Relaxed structures: Ru(0001) on Ca-ended CaZrO3(010) (orthorhombic perovskite structure)

The metal film is strained to fit the substrate, and the learned potential PET-MAD placed it. DFT then relaxed the substrate's upper half and the film's two nearest planes, with the rest of the film rigid.

The substrate's slab alone (24 Ca, 72 O and 24 Zr atoms), relaxed in r2SCAN+rVV10:
120
Lattice="5.5648 5.7553 0 -11.1295 5.7553 0 0 0 34.1371" pbc="T T F"
O -4.491 3.999 5.5
O 1.073 3.999 5.5
O -9.42 6.877 5.5
O -3.855 6.876 5.5
O 1.709 6.876 5.5
O -4.492 9.754 5.5
Zr -2.911 2.889 5.963
Zr 2.654 2.889 5.963
Zr -11.001 5.767 5.963
Zr -5.436 5.768 5.963
Zr 0.129 5.767 5.963
Zr -2.911 8.645 5.963
O -1.201 1.574 6.319
O -7.146 4.452 6.319
O -1.581 4.452 6.319
O 3.983 4.452 6.319
O -6.766 7.33 6.319
O -1.201 7.33 6.319
Ca -5.721 3.131 7.749
Ca -0.157 3.131 7.749
Ca -8.19 6.009 7.749
Ca -2.625 6.009 7.749
Ca 2.939 6.009 7.749
Ca -5.721 8.887 7.749
O -3.417 2.656 7.872
O 2.148 2.656 7.872
O -10.495 5.534 7.872
O -4.93 5.534 7.872
O 0.634 5.534 7.872
O -3.417 8.412 7.872
O -1.117 1.706 9.384
O -7.23 4.584 9.385
O -1.665 4.584 9.385
O 3.899 4.584 9.385
O -6.682 7.461 9.384
O -1.117 7.461 9.384
Zr -2.78 2.863 9.888
Zr -5.567 5.741 9.888
Zr -0.002 5.741 9.888
Zr -8.345 8.618 9.888
Zr -2.78 8.618 9.888
Zr -5.567 11.496 9.888
O -4.437 4.059 10.365
O 1.128 4.059 10.365
O -9.476 6.937 10.366
O -3.911 6.937 10.366
O 1.654 6.937 10.366
O -4.437 9.814 10.365
Ca 0.076 2.578 11.867
O -2.178 3.12 11.867
Ca -8.423 5.455 11.867
Ca -2.859 5.455 11.867
Ca 2.706 5.455 11.867
O -6.17 5.998 11.867
O -0.605 5.998 11.867
O 4.96 5.998 11.867
Ca -5.488 8.333 11.867
Ca 0.076 8.333 11.867
O -7.742 8.875 11.867
O -2.177 8.875 11.867
O -4.469 4.026 13.403
O 1.096 4.026 13.403
O -9.443 6.904 13.403
O -3.878 6.904 13.403
O 1.687 6.904 13.403
O -4.469 9.781 13.403
Zr 0.003 0.002 13.873
Zr -2.786 2.88 13.874
Zr 2.779 2.88 13.874
Zr -5.561 5.757 13.873
Zr 0.003 5.757 13.873
Zr -2.786 8.635 13.874
O -1.097 1.727 14.332
O -7.251 4.605 14.332
O -1.686 4.605 14.332
O 3.879 4.605 14.332
O -6.661 7.482 14.332
O -1.097 7.482 14.332
O -3.382 2.634 15.861
O 2.183 2.634 15.861
Ca -5.633 3.182 15.856
Ca -0.068 3.182 15.856
O -10.53 5.512 15.861
O -4.966 5.512 15.861
O 0.599 5.512 15.861
Ca -8.279 6.059 15.855
Ca -2.714 6.059 15.855
Ca 2.85 6.059 15.855
O -3.382 8.389 15.861
Ca -5.633 8.937 15.856
O -1.04 1.801 17.47
O -7.308 4.679 17.47
O -1.744 4.679 17.47
O 3.821 4.679 17.47
O -6.604 7.557 17.47
O -1.039 7.557 17.47
Zr -2.801 2.861 17.902
Zr 2.763 2.861 17.902
Zr -5.546 5.738 17.902
Zr 0.019 5.738 17.902
Zr -2.802 8.616 17.902
Zr -5.546 11.494 17.902
O -4.525 3.982 18.322
O 1.04 3.982 18.322
O -9.388 6.86 18.322
O -3.823 6.86 18.322
O 1.742 6.86 18.322
O -4.525 9.738 18.322
Ca -0.135 2.521 19.669
Ca -8.213 5.399 19.669
Ca -2.648 5.398 19.669
Ca 2.917 5.399 19.669
Ca -5.7 8.276 19.669
Ca -0.135 8.276 19.669
O -0.542 0.296 19.832
O -2.242 3.173 19.832
O -6.106 6.051 19.832
O -0.542 6.051 19.832
O -7.806 8.928 19.832
O -2.242 8.928 19.832

The strained film alone (60 Ru atoms), relaxed in r2SCAN+rVV10:
60
Lattice="5.5648 5.7553 0 -11.1295 5.7553 0 0 0 34.1371" pbc="T T F"
Ru 0.669 1.493 22.081
Ru -1.928 2.26 22.081
Ru -4.524 3.028 22.081
Ru 2.524 3.411 22.081
Ru -7.121 3.795 22.081
Ru -0.073 4.179 22.081
Ru -2.67 4.946 22.081
Ru 4.379 5.33 22.081
Ru -5.266 5.713 22.081
Ru 1.782 6.097 22.081
Ru -7.863 6.481 22.081
Ru -0.815 6.864 22.081
Ru -3.412 7.632 22.081
Ru -6.008 8.399 22.081
Ru -4.154 10.318 22.081
Ru -0.415 2.639 24.123
Ru -3.011 3.407 24.123
Ru -5.608 4.174 24.123
Ru 1.44 4.558 24.123
Ru -8.205 4.941 24.123
Ru -1.156 5.325 24.123
Ru -10.802 5.709 24.123
Ru -3.753 6.092 24.123
Ru 3.295 6.476 24.123
Ru -6.35 6.86 24.123
Ru 0.698 7.243 24.123
Ru -8.947 7.627 24.123
Ru -1.899 8.011 24.123
Ru -4.495 8.778 24.123
Ru -7.092 9.546 24.123
Ru 0.674 1.493 26.233
Ru -1.923 2.26 26.233
Ru -4.52 3.027 26.233
Ru 2.529 3.411 26.233
Ru -7.117 3.795 26.233
Ru -0.068 4.178 26.233
Ru -2.665 4.946 26.233
Ru 4.384 5.329 26.233
Ru -5.262 5.713 26.233
Ru 1.787 6.097 26.233
Ru -7.859 6.481 26.233
Ru -0.81 6.864 26.233
Ru -3.407 7.632 26.233
Ru -6.004 8.399 26.233
Ru -4.149 10.318 26.233
Ru -0.439 2.644 28.361
Ru -3.036 3.411 28.361
Ru -5.633 4.178 28.361
Ru 1.416 4.562 28.361
Ru -8.23 4.946 28.361
Ru -1.181 5.33 28.361
Ru -10.827 5.713 28.361
Ru -3.778 6.097 28.361
Ru 3.271 6.481 28.361
Ru -6.375 6.864 28.361
Ru 0.674 7.248 28.361
Ru -8.972 7.632 28.361
Ru -1.923 8.015 28.361
Ru -4.52 8.783 28.361
Ru -7.117 9.55 28.361
